Relaxed crystal structures

MgSi2B12 (Cmc21), relaxed in r2SCAN:
{"group": "Cmc2_1", "cell": {"a": 6.098, "b": 10.998, "c": 8.421}, "sites": [["Mg", "4a", 0, 0.9234, 0.335], ["Si", "4a", 0, 0.0876, 0.1183], ["Si", "4a", 0, 0.4179, 0.8792], ["B", "4a", 0, 0.9007, 0.0491], ["B", "4a", 0, 0.5969, 0.9379], ["B", "4a", 0, 0.847, 0.8458], ["B", "4a", 0, 0.6467, 0.1478], ["B", "8b", 0.2366, 0.8284, 0.9624], ["B", "8b", 0.2315, 0.6703, 0.0258], ["B", "8b", 0.1597, 0.7878, 0.1581], ["B", "8b", 0.1572, 0.7087, 0.8267]]}

Si2B11P (Cmc21), relaxed in r2SCAN:
{"group": "Cmc2_1", "cell": {"a": 6.157, "b": 11.283, "c": 8.292}, "sites": [["Si", "4a", 0, 0.108, 0.113], ["P", "4a", 0, 0.4121, 0.8849], ["Si", "4a", 0, 0.9178, 0.0604], ["B", "4a", 0, 0.5952, 0.9431], ["B", "4a", 0, 0.8405, 0.8392], ["B", "4a", 0, 0.6536, 0.1555], ["B", "8b", 0.2401, 0.8216, 0.9598], ["B", "8b", 0.2286, 0.6716, 0.0281], ["B", "8b", 0.165, 0.7864, 0.1683], ["B", "8b", 0.1528, 0.7056, 0.8274]]}
